Relaxed point defects in HfN (P63/mmc)

Each is one defect in a periodic cell, named by the atoms that it adds and removes. Nearby atoms may have rearranged, and its site needn't be the most stable one. Unless it was free, the lattice is the bulk crystal's, which may come from another functional.

Cu in place of one Hf atom (CuHf35N36), relaxed in r2SCAN:
72
Lattice="-9.5113 0 0 4.7556 -8.237 0 0 0 10.685" pbc="T T T"
Hf -3.193 -5.531 0.004
Hf 0.003 -5.49 0.032
Hf 3.198 -5.545 0.01
Hf -1.551 -2.685 0.003
Hf 1.553 -2.695 0.01
Hf -6.387 0 0.004
Hf -3.1 0 0.003
N -3.122 -7.294 1.317
N 0 -7.33 1.264
N 3.122 -7.298 1.309
N -4.754 -4.582 1.262
N -1.592 -4.572 1.264
N 1.593 -4.572 1.266
N -0.004 -1.884 1.309
N -6.345 -1.826 1.262
N -3.164 -1.827 1.262
Hf -4.757 -6.43 2.658
Hf -1.573 -6.399 2.694
Hf 1.572 -6.399 2.693
Hf -6.337 -3.659 2.668
Hf -3.173 -3.658 2.668
Hf -0.001 -3.676 2.693
Hf -7.947 -0.905 2.658
Hf -4.755 -0.919 2.668
Hf -1.564 -0.903 2.653
N -3.166 -7.319 4.084
N 0 -7.322 4.09
N 3.165 -7.318 4.085
N -4.756 -4.58 4.082
N -1.586 -4.576 4.09
N 1.587 -4.575 4.091
N -6.345 -1.829 4.082
N -3.167 -1.828 4.081
N 0 -1.837 4.085
Hf -3.173 -5.495 5.344
Hf 3.173 -5.494 5.347
Hf -4.756 -2.746 5.333
Hf -1.584 -2.743 5.344
Hf 1.584 -2.742 5.347
Hf -9.51 0 5.343
Hf -6.345 0 5.344
Hf -3.167 0 5.344
Hf 0 -5.491 5.359
N -4.756 -6.402 6.604
N -1.588 -6.408 6.607
N 1.588 -6.409 6.608
N -6.341 -3.661 6.601
N -3.169 -3.661 6.599
N -0.001 -3.657 6.608
N -7.922 -0.918 6.604
N -4.755 -0.914 6.599
N -1.591 -0.918 6.604
Hf -3.186 -7.331 8.023
Hf 0.001 -7.318 8.021
Hf 3.189 -7.335 8.032
Hf -4.756 -4.562 7.996
Hf -1.582 -4.577 8.021
Hf 1.583 -4.578 8.022
Hf -6.329 -1.838 7.995
Hf -3.184 -1.838 7.998
Hf -0.002 -1.808 8.032
N -1.59 -6.409 9.429
N 1.593 -6.409 9.429
N -4.763 -6.349 9.378
N -6.348 -3.665 9.427
N -3.163 -3.665 9.425
N 0.001 -3.653 9.429
N -7.879 -0.95 9.378
N -4.756 -0.907 9.425
N -1.633 -0.943 9.384
Cu -4.537 -8.114 10.594
Hf -4.755 -2.745 10.657

Cu in place of one N atom (CuHf36N35), relaxed in r2SCAN:
72
Lattice="-9.5113 0 0 4.7556 -8.237 0 0 0 10.685" pbc="T T T"
Hf 0 -5.49 0.008
Hf -4.756 -2.741 0.009
Hf -1.584 -2.746 0.008
Hf 1.584 -2.746 0.008
Hf -6.337 -0.002 0.009
Hf -3.175 -0.002 0.009
N -3.174 -7.32 1.263
N 0 -7.326 1.268
N 3.174 -7.32 1.263
N -4.756 -4.58 1.263
N -1.596 -4.582 1.259
N 1.596 -4.582 1.259
N -6.337 -1.828 1.268
N -3.174 -1.828 1.268
N 0 -1.818 1.259
Hf -4.756 -6.407 2.684
Hf -1.582 -6.406 2.663
Hf 1.582 -6.406 2.663
Hf -6.343 -3.659 2.663
Hf -3.169 -3.659 2.663
Hf 0 -3.661 2.663
Hf -7.925 -0.918 2.663
Hf -4.756 -0.915 2.666
Hf -1.586 -0.918 2.663
N -1.561 -4.562 4.048
N 1.561 -4.562 4.048
N 0 -1.858 4.048
N -3.147 -7.335 4.053
N 0 -7.332 4.075
N 3.147 -7.335 4.053
N -4.756 -4.549 4.053
N -6.332 -1.826 4.075
N -3.179 -1.826 4.075
Hf -1.594 -8.232 5.343
Hf 1.594 -8.232 5.343
Hf -3.118 -5.461 5.275
Hf 0 -5.501 5.338
Hf 3.118 -5.461 5.275
Hf -4.756 -2.756 5.343
Hf -7.918 -2.741 5.338
Hf -1.593 -2.741 5.338
Hf 0 -0.061 5.275
N -1.539 -6.41 6.604
N 1.539 -6.41 6.604
N 0 -3.661 6.6
N -6.361 -3.619 6.604
N -3.15 -3.619 6.604
N -7.9 -0.953 6.604
N -1.611 -0.953 6.604
N -4.756 -0.915 6.59
Cu -4.756 -6.407 6.802
Hf 0 -7.335 8.018
Hf -1.581 -4.574 8.004
Hf 1.581 -4.574 8.004
Hf -6.33 -1.824 8.018
Hf -3.182 -1.824 8.018
Hf 0 -1.835 8.004
Hf -3.013 -7.413 8.058
Hf 3.013 -7.413 8.058
Hf -4.756 -4.394 8.058
N -4.756 -6.407 9.436
N -1.567 -6.382 9.441
N 1.567 -6.382 9.441
N -6.371 -3.658 9.441
N -3.14 -3.658 9.441
N 0 -3.661 9.411
N -7.939 -0.943 9.441
N -4.756 -0.915 9.444
N -1.573 -0.943 9.441
Hf -4.756 -8.227 10.677
Hf -6.333 -5.496 10.677
Hf -3.179 -5.496 10.677
